Relaxed structures: Pm-3m Sc3InN(111) on Pbcm TlF(001)

2 cells of Sc3InN(111) on 2 of TlF(001), with [10-1] along [100]; the film is strained by −1.8% and −4.0% in the plane and +1.5% along its normal. The learned potential PET-MAD placed the film on the substrate, for up to three pairs of terminations. DFT then relaxed up to 6 Å on each side of the interface, with the rest of the substrate held and the rest of the film rigid, and the same atoms of each slab alone.

The interface (32 F, 10 In, 10 N, 30 Sc and 32 Tl atoms), relaxed in r2SCAN+rVV10:
114
Lattice="0 6.0459 0 -10.7111 0 0 0 0 46.08" pbc="T T F"
Tl -5.361 1.529 7.035
Tl -0.005 1.529 7.035
Tl -8.043 4.522 7.047
Tl -2.687 4.522 7.047
F -7.785 2.143 7.159
F -2.43 2.143 7.159
F -10.469 3.913 7.16
F -5.113 3.913 7.16
F -5.64 2.135 9.545
F -0.284 2.135 9.545
Tl -8.113 1.449 9.606
Tl -2.757 1.449 9.606
F -8.322 3.912 9.552
F -2.966 3.912 9.552
Tl -5.441 4.594 9.613
Tl -0.085 4.594 9.613
Tl -10.641 1.437 12.164
Tl -5.286 1.437 12.164
F -7.696 2.188 12.164
F -2.341 2.188 12.164
F -10.374 3.858 12.164
F -5.018 3.858 12.164
Tl -7.963 4.609 12.164
Tl -2.608 4.609 12.164
Tl -8.103 1.437 14.686
Tl -2.748 1.437 14.686
F -5.693 2.188 14.686
F -0.337 2.188 14.686
F -8.37 3.858 14.686
F -3.015 3.858 14.686
Tl -5.425 4.609 14.686
Tl -0.07 4.609 14.686
Tl -10.641 1.437 17.208
Tl -5.286 1.437 17.208
F -7.696 2.188 17.208
F -2.341 2.188 17.208
F -10.374 3.858 17.208
F -5.018 3.858 17.208
Tl -7.963 4.609 17.208
Tl -2.608 4.609 17.208
Tl -8.103 1.437 19.73
Tl -2.748 1.437 19.73
F -5.693 2.188 19.73
F -0.337 2.188 19.73
F -8.37 3.858 19.73
F -3.015 3.858 19.73
Tl -5.425 4.609 19.73
Tl -0.07 4.609 19.73
Tl -5.265 1.344 22.139
F -10.355 3.831 22.161
F -5.042 3.807 22.183
Tl -10.691 1.474 22.282
F -7.744 2.103 22.346
Tl -7.962 4.512 22.274
Tl -2.675 4.566 22.25
F -2.416 2.179 22.412
F -5.607 2.158 24.436
Tl -0.23 4.957 24.748
Tl -3.093 1.171 24.859
Tl -7.889 1.261 24.855
Tl -5.518 4.536 24.853
F -2.886 3.828 25.324
F -8.436 3.884 25.347
F -0.288 2.316 25.427
Sc -3.043 3.688 27.3
Sc -8.345 3.896 27.319
Sc -0.422 2.238 27.373
In -5.719 2.271 27.665
Sc -3.012 0.707 27.845
Sc -8.375 0.795 27.838
Sc -5.723 5.341 27.791
In -0.34 5.314 27.797
N -2.155 2.292 28.955
N -7.511 5.292 29.012
Sc -1.28 3.821 30.215
Sc -6.609 0.741 30.348
Sc -1.223 0.819 30.302
In -9.298 2.286 30.262
Sc -3.94 2.311 30.261
Sc -6.655 3.753 30.268
Sc -9.294 5.276 30.294
In -3.939 5.3 30.3
N -5.717 2.284 31.591
N -0.379 5.306 31.592
Sc -10.188 0.772 32.895
Sc -4.833 0.772 32.895
Sc -7.51 2.284 32.895
In -2.155 2.284 32.895
Sc -10.188 3.795 32.895
Sc -4.833 3.795 32.895
In -7.51 5.306 32.895
Sc -2.155 5.306 32.895
N -9.297 2.281 34.18
N -3.941 5.304 34.18
In -5.733 2.281 35.441
In -0.377 5.304 35.441
Sc -8.41 0.77 35.517
Sc -3.053 0.772 35.515
Sc -0.374 2.281 35.519
Sc -8.408 3.795 35.515
Sc -3.054 3.792 35.517
Sc -5.73 5.304 35.519
N -2.159 2.279 36.776
N -7.515 5.302 36.776
In -9.311 2.279 37.967
In -3.956 5.302 37.967
Sc -6.627 0.784 38.209
Sc -1.272 0.752 38.21
Sc -3.988 2.277 38.202
Sc -6.627 3.775 38.21
Sc -1.271 3.807 38.209
Sc -9.344 5.3 38.202
N -5.728 2.279 39.072
N -0.373 5.302 39.072

The strained slab of Pm-3m Sc3InN(111) alone (10 In, 10 N and 30 Sc atoms), relaxed in r2SCAN+rVV10:
50
Lattice="0 6.0459 0 -10.7111 0 0 0 0 25.6" pbc="T T F"
Sc -8.392 0.738 7.067
Sc -3.037 0.81 7.067
In -5.733 2.285 7.109
Sc -0.43 2.286 7.081
Sc -8.392 3.833 7.068
Sc -3.037 3.761 7.067
Sc -5.786 5.309 7.081
In -0.377 5.309 7.109
N -2.18 2.286 8.444
N -7.536 5.309 8.444
Sc -6.643 0.772 9.724
Sc -1.287 0.776 9.724
In -9.317 2.286 9.681
Sc -3.961 2.286 9.718
Sc -6.643 3.799 9.724
Sc -1.287 3.795 9.724
Sc -9.317 5.309 9.718
In -3.961 5.309 9.681
N -5.746 2.286 11.019
N -0.39 5.309 11.019
Sc -10.208 0.774 12.327
Sc -4.853 0.774 12.327
Sc -7.531 2.286 12.327
In -2.175 2.286 12.327
Sc -10.208 3.797 12.327
Sc -4.853 3.797 12.327
In -7.531 5.309 12.327
Sc -2.175 5.309 12.327
N -9.317 2.284 13.613
N -3.961 5.307 13.613
Sc -3.073 0.775 14.947
In -5.753 2.284 14.873
Sc -8.428 3.798 14.947
In -0.397 5.307 14.873
Sc -8.43 0.772 14.95
Sc -0.394 2.284 14.952
Sc -3.075 3.795 14.95
Sc -5.75 5.307 14.952
N -2.179 2.281 16.209
N -7.535 5.304 16.209
In -9.331 2.281 17.399
In -3.976 5.304 17.399
Sc -6.647 0.786 17.641
Sc -1.292 0.755 17.642
Sc -4.009 2.28 17.635
Sc -6.647 3.778 17.642
Sc -1.291 3.809 17.641
Sc -9.364 5.303 17.635
N -5.748 2.281 18.505
N -0.393 5.304 18.505
